Relaxed structures: Pm-3m HoMg(111) on P63/mmc MoTe2(0001)

4 cells of HoMg(111) on 9 of MoTe2(0001), with [1-10] along [11-20]; the film is strained by −0.1% and −0.1% in the plane and +0.2% along its normal. The learned potential PET-MAD placed the film on the substrate, for up to three pairs of terminations. DFT then relaxed up to 6 Å on each side of the interface, with the rest of the substrate held and the rest of the film rigid, and the same atoms of each slab alone.

The interface (24 Ho, 24 Mg, 36 Mo and 72 Te atoms), relaxed in r2SCAN+rVV10:
156
Lattice="10.6375 0 0 -5.3187 9.2123 0 0 0 53.76" pbc="T T F"
Te 1.768 1.024 7.415
Te 5.314 1.024 7.415
Te 8.86 1.024 7.415
Te -0.005 4.094 7.415
Te 3.541 4.094 7.415
Te 7.087 4.094 7.415
Te -1.778 7.165 7.415
Te 1.768 7.165 7.415
Te 5.314 7.165 7.415
Mo -0.007 2.048 9.204
Mo 3.539 2.048 9.204
Mo 7.085 2.048 9.204
Mo -1.78 5.119 9.204
Mo 1.766 5.119 9.204
Mo 5.312 5.119 9.204
Mo -3.553 8.19 9.204
Mo -0.007 8.19 9.204
Mo 3.539 8.19 9.204
Te 1.767 1.024 10.998
Te 5.313 1.024 10.998
Te 8.859 1.024 10.998
Te -0.006 4.094 10.998
Te 3.54 4.094 10.998
Te 7.086 4.094 10.998
Te -1.779 7.165 10.998
Te 1.767 7.165 10.998
Te 5.313 7.165 10.998
Te 0 2.047 14.476
Te 3.546 2.047 14.476
Te 7.092 2.047 14.476
Te -1.773 5.118 14.476
Te 1.773 5.118 14.476
Te 5.319 5.118 14.476
Te -3.546 8.189 14.476
Te 0 8.189 14.476
Te 3.546 8.189 14.476
Mo 1.773 1.024 16.271
Mo 5.319 1.024 16.271
Mo 8.865 1.024 16.271
Mo 0 4.094 16.271
Mo 3.546 4.094 16.271
Mo 7.092 4.094 16.271
Mo -1.773 7.165 16.271
Mo 1.773 7.165 16.271
Mo 5.319 7.165 16.271
Te 0 2.047 18.067
Te 3.546 2.047 18.067
Te 7.092 2.047 18.067
Te -1.773 5.118 18.067
Te 1.773 5.118 18.067
Te 5.319 5.118 18.067
Te -3.546 8.189 18.067
Te 0 8.189 18.067
Te 3.546 8.189 18.067
Te 1.773 1.024 21.596
Te 5.319 1.024 21.596
Te 8.865 1.024 21.596
Te 0 4.094 21.596
Te 3.546 4.094 21.596
Te 7.092 4.094 21.596
Te -1.773 7.165 21.596
Te 1.773 7.165 21.596
Te 5.319 7.165 21.596
Mo 0 2.047 23.391
Mo 3.546 2.047 23.391
Mo 7.092 2.047 23.391
Mo -1.773 5.118 23.391
Mo 1.773 5.118 23.391
Mo 5.319 5.118 23.391
Mo -3.546 8.189 23.391
Mo 0 8.189 23.391
Mo 3.546 8.189 23.391
Te 1.773 1.024 25.186
Te 5.319 1.024 25.186
Te 8.865 1.024 25.186
Te 0 4.094 25.186
Te 3.546 4.094 25.186
Te 7.092 4.094 25.186
Te -1.773 7.165 25.186
Te 1.773 7.165 25.186
Te 5.319 7.165 25.186
Te 3.575 8.198 28.644
Te -0.006 2.001 28.653
Te 3.547 2.048 28.701
Te 7.072 2.047 28.713
Te -1.804 5.098 28.709
Te 1.782 5.101 28.721
Te 5.309 5.1 28.712
Te -3.584 8.198 28.654
Te -0.008 8.206 28.718
Mo 1.771 1.018 30.479
Mo 8.859 1.006 30.476
Mo 5.3 1.084 30.51
Mo -0.019 3.99 30.461
Mo 3.591 4.051 30.512
Mo 7.032 4.064 30.512
Mo -1.865 7.197 30.46
Mo 1.861 7.216 30.462
Mo 5.307 7.162 30.482
Te -1.726 5.142 32.224
Te 1.71 5.143 32.206
Te -0.007 8.121 32.21
Te -0.01 2.023 32.31
Te -3.56 8.186 32.312
Te 3.55 8.191 32.323
Te 3.488 2.013 32.407
Te 7.129 2.013 32.397
Te 5.308 5.164 32.408
Ho 5.303 0.693 34.566
Ho 3.23 4.241 34.576
Ho 7.368 4.241 34.573
Ho 5.325 9.191 34.68
Mg -0.033 6.129 35.477
Mg 2.57 1.484 35.931
Mg 8.022 1.479 35.937
Mg 5.289 6.205 35.91
Ho -0.018 3.103 36.79
Ho -2.641 7.624 36.777
Ho 2.601 7.625 36.791
Ho 5.31 3.05 37.019
Mg -0.017 9.182 37.848
Mg 2.638 4.58 37.856
Mg 7.968 4.58 37.86
Mg 5.296 9.194 37.877
Ho -0.021 6.119 38.906
Ho 2.624 1.511 39.035
Ho 7.958 1.507 39.039
Ho 5.288 6.131 39.027
Mg -0.034 3.052 40.061
Mg 5.285 3.052 40.061
Mg -2.693 7.659 40.061
Mg 2.625 7.659 40.061
Ho 2.625 4.588 41.149
Ho 7.944 4.588 41.149
Ho -0.034 9.194 41.149
Ho 5.285 9.194 41.149
Mg 2.628 1.516 42.181
Mg 7.947 1.516 42.181
Mg -0.031 6.122 42.181
Mg 5.288 6.122 42.181
Ho -0.036 3.049 43.354
Ho 5.283 3.049 43.354
Ho -2.695 7.655 43.354
Ho 2.624 7.655 43.354
Mg 2.625 4.582 44.586
Mg 7.943 4.582 44.586
Mg -0.035 9.188 44.586
Mg 5.284 9.188 44.586
Ho 2.624 1.51 45.369
Ho 7.943 1.51 45.369
Ho -0.035 6.116 45.369
Ho 5.284 6.116 45.369
Mg -0.035 3.047 46.412
Mg 5.284 3.047 46.412
Mg -2.694 7.653 46.412
Mg 2.625 7.653 46.412

The strained slab of Pm-3m HoMg(111) alone (24 Ho and 24 Mg atoms), relaxed in r2SCAN+rVV10:
48
Lattice="10.6375 0 0 -5.3187 9.2123 0 0 0 25.6" pbc="T T F"
Ho 2.634 4.554 7.002
Ho 7.953 4.554 7.002
Ho -0.026 9.161 7.002
Ho 5.293 9.161 7.002
Mg 2.623 1.49 7.982
Mg 7.941 1.49 7.982
Mg -0.037 6.096 7.982
Mg 5.282 6.096 7.982
Ho -0.036 3.024 9.013
Ho 5.283 3.024 9.013
Ho -2.695 7.63 9.013
Ho 2.623 7.63 9.013
Mg 2.625 4.557 10.164
Mg 7.944 4.557 10.164
Mg -0.034 9.163 10.164
Mg 5.284 9.163 10.164
Ho 2.612 1.493 11.232
Ho 7.931 1.493 11.232
Ho -0.047 6.099 11.232
Ho 5.271 6.099 11.232
Mg -0.053 3.03 12.317
Mg 5.266 3.03 12.317
Mg -2.712 7.636 12.317
Mg 2.607 7.636 12.317
Ho 2.607 4.565 13.405
Ho 7.925 4.565 13.405
Ho -0.053 9.171 13.405
Ho 5.266 9.171 13.405
Mg 2.61 1.494 14.437
Mg 7.929 1.494 14.437
Mg -0.049 6.1 14.437
Mg 5.269 6.1 14.437
Ho -0.054 3.026 15.61
Ho 5.264 3.026 15.61
Ho -2.714 7.633 15.61
Ho 2.605 7.633 15.61
Mg 2.606 4.559 16.841
Mg 7.925 4.559 16.841
Mg -0.053 9.165 16.841
Mg 5.265 9.165 16.841
Ho 2.605 1.488 17.625
Ho 7.924 1.488 17.625
Ho -0.054 6.094 17.625
Ho 5.265 6.094 17.625
Mg -0.053 3.025 18.668
Mg 5.265 3.025 18.668
Mg -2.713 7.631 18.668
Mg 2.606 7.631 18.668

The interface (24 Ho, 24 Mg, 36 Mo and 72 Te atoms), relaxed in r2SCAN+rVV10:
156
Lattice="10.6375 0 0 -5.3187 9.2123 0 0 0 51.84" pbc="T T F"
Te 1.768 1.024 6.529
Te 5.314 1.024 6.529
Te 8.86 1.024 6.529
Te -0.005 4.094 6.529
Te 3.541 4.094 6.529
Te 7.087 4.094 6.529
Te -1.778 7.165 6.529
Te 1.768 7.165 6.529
Te 5.314 7.165 6.529
Mo -0.007 2.048 8.319
Mo 3.539 2.048 8.319
Mo 7.085 2.048 8.319
Mo -1.78 5.119 8.319
Mo 1.766 5.119 8.319
Mo 5.312 5.119 8.319
Mo -3.553 8.19 8.319
Mo -0.007 8.19 8.319
Mo 3.539 8.19 8.319
Te 1.767 1.024 10.113
Te 5.313 1.024 10.113
Te 8.859 1.024 10.113
Te -0.006 4.094 10.113
Te 3.54 4.094 10.113
Te 7.086 4.094 10.113
Te -1.779 7.165 10.113
Te 1.767 7.165 10.113
Te 5.313 7.165 10.113
Te 0 2.047 13.59
Te 3.546 2.047 13.59
Te 7.092 2.047 13.59
Te -1.773 5.118 13.59
Te 1.773 5.118 13.59
Te 5.319 5.118 13.59
Te -3.546 8.189 13.59
Te 0 8.189 13.59
Te 3.546 8.189 13.59
Mo 1.773 1.024 15.386
Mo 5.319 1.024 15.386
Mo 8.865 1.024 15.386
Mo 0 4.094 15.386
Mo 3.546 4.094 15.386
Mo 7.092 4.094 15.386
Mo -1.773 7.165 15.386
Mo 1.773 7.165 15.386
Mo 5.319 7.165 15.386
Te 0 2.047 17.181
Te 3.546 2.047 17.181
Te 7.092 2.047 17.181
Te -1.773 5.118 17.181
Te 1.773 5.118 17.181
Te 5.319 5.118 17.181
Te -3.546 8.189 17.181
Te 0 8.189 17.181
Te 3.546 8.189 17.181
Te 1.773 1.024 20.71
Te 5.319 1.024 20.71
Te 8.865 1.024 20.71
Te 0 4.094 20.71
Te 3.546 4.094 20.71
Te 7.092 4.094 20.71
Te -1.773 7.165 20.71
Te 1.773 7.165 20.71
Te 5.319 7.165 20.71
Mo 0 2.047 22.505
Mo 3.546 2.047 22.505
Mo 7.092 2.047 22.505
Mo -1.773 5.118 22.505
Mo 1.773 5.118 22.505
Mo 5.319 5.118 22.505
Mo -3.546 8.189 22.505
Mo 0 8.189 22.505
Mo 3.546 8.189 22.505
Te 1.773 1.024 24.301
Te 5.319 1.024 24.301
Te 8.865 1.024 24.301
Te 0 4.094 24.301
Te 3.546 4.094 24.301
Te 7.092 4.094 24.301
Te -1.773 7.165 24.301
Te 1.773 7.165 24.301
Te 5.319 7.165 24.301
Te -0.001 2.047 27.689
Te -0.003 8.191 27.709
Te 5.318 5.12 27.751
Te 3.515 2.122 27.863
Te 7.121 2.119 27.873
Te -1.82 5.058 27.866
Te 1.818 5.059 27.872
Te -3.627 8.18 27.87
Te 3.618 8.179 27.863
Mo 5.311 0.997 29.546
Mo -1.748 7.179 29.545
Mo 1.745 7.188 29.547
Mo 1.642 1.105 29.598
Mo 9.001 1.095 29.601
Mo -0.004 3.94 29.6
Mo 3.729 4.198 29.698
Mo 6.91 4.206 29.697
Mo 5.306 6.958 29.697
Te -0.004 8.191 31.262
Te 3.536 1.982 31.368
Te 7.1 1.981 31.363
Te -1.71 5.147 31.37
Te 1.706 5.149 31.364
Te -3.497 8.231 31.357
Te 3.482 8.231 31.375
Te 0 2.047 31.555
Te 5.317 5.121 31.84
Mg 2.97 3.768 33.575
Mg 7.654 3.77 33.58
Mg 5.328 7.836 33.576
Mg 0.008 8.196 33.938
Ho 2.484 0.622 34.244
Ho 8.159 0.62 34.23
Ho -0.002 4.922 34.231
Ho 5.315 5.126 35.011
Mg 5.314 1.942 35.394
Mg -2.566 6.723 35.394
Mg 2.55 6.724 35.408
Mg -0.013 2.064 35.597
Ho 2.659 3.59 36.637
Ho 7.968 3.597 36.641
Ho 5.32 8.199 36.637
Ho -0.007 8.2 36.797
Mg 2.632 0.536 37.66
Mg 7.987 0.536 37.654
Mg -0.008 5.11 37.655
Mg 5.303 5.136 37.987
Ho -0.014 2.065 38.827
Ho 5.304 2.065 38.827
Ho -2.674 6.672 38.827
Ho 2.645 6.672 38.827
Mg 2.645 3.601 39.915
Mg 7.964 3.601 39.915
Mg -0.014 8.207 39.915
Mg 5.304 8.207 39.915
Ho 2.641 0.528 41.002
Ho 7.96 0.528 41.002
Ho -0.019 5.135 41.002
Ho 5.3 5.135 41.002
Mg -0.015 2.064 42.109
Mg 5.304 2.064 42.109
Mg -2.674 6.67 42.109
Mg 2.645 6.67 42.109
Ho 2.646 3.597 43.255
Ho 7.964 3.597 43.255
Ho -0.014 8.203 43.255
Ho 5.305 8.203 43.255
Mg 2.645 0.527 44.278
Mg 7.964 0.527 44.278
Mg -0.014 5.134 44.278
Mg 5.305 5.134 44.278
Ho -0.017 2.06 45.289
Ho 5.301 2.06 45.289
Ho -2.677 6.666 45.289
Ho 2.642 6.666 45.289

The strained slab of Pm-3m HoMg(111) alone (24 Ho and 24 Mg atoms), relaxed in r2SCAN+rVV10:
48
Lattice="10.6375 0 0 -5.3187 9.2123 0 0 0 25.6" pbc="T T F"
Mg 2.662 3.598 6.964
Mg 7.981 3.598 6.964
Mg 0.003 8.204 6.964
Mg 5.321 8.204 6.964
Ho 2.664 0.526 8.087
Ho 7.983 0.526 8.087
Ho 0.005 5.132 8.087
Ho 5.323 5.132 8.087
Mg -0.001 2.064 8.785
Mg 5.318 2.064 8.785
Mg -2.66 6.67 8.785
Mg 2.659 6.67 8.785
Ho 2.658 3.599 10.032
Ho 7.976 3.599 10.032
Ho -0.002 8.206 10.032
Ho 5.317 8.206 10.032
Mg 2.658 0.528 11.206
Mg 7.977 0.528 11.206
Mg -0.001 5.134 11.206
Mg 5.318 5.134 11.206
Ho -0.001 2.062 12.2
Ho 5.318 2.062 12.2
Ho -2.66 6.669 12.2
Ho 2.658 6.669 12.2
Mg 2.658 3.598 13.288
Mg 7.977 3.598 13.288
Mg -0.001 8.204 13.288
Mg 5.318 8.204 13.288
Ho 2.654 0.525 14.375
Ho 7.973 0.525 14.375
Ho -0.005 5.132 14.375
Ho 5.314 5.132 14.375
Mg -0.001 2.061 15.482
Mg 5.317 2.061 15.482
Mg -2.661 6.667 15.482
Mg 2.658 6.667 15.482
Ho 2.659 3.594 16.628
Ho 7.978 3.594 16.628
Ho 0 8.2 16.628
Ho 5.318 8.2 16.628
Mg 2.659 0.524 17.651
Mg 7.978 0.524 17.651
Mg 0 5.131 17.651
Mg 5.318 5.131 17.651
Ho -0.004 2.057 18.662
Ho 5.315 2.057 18.662
Ho -2.663 6.663 18.662
Ho 2.655 6.663 18.662
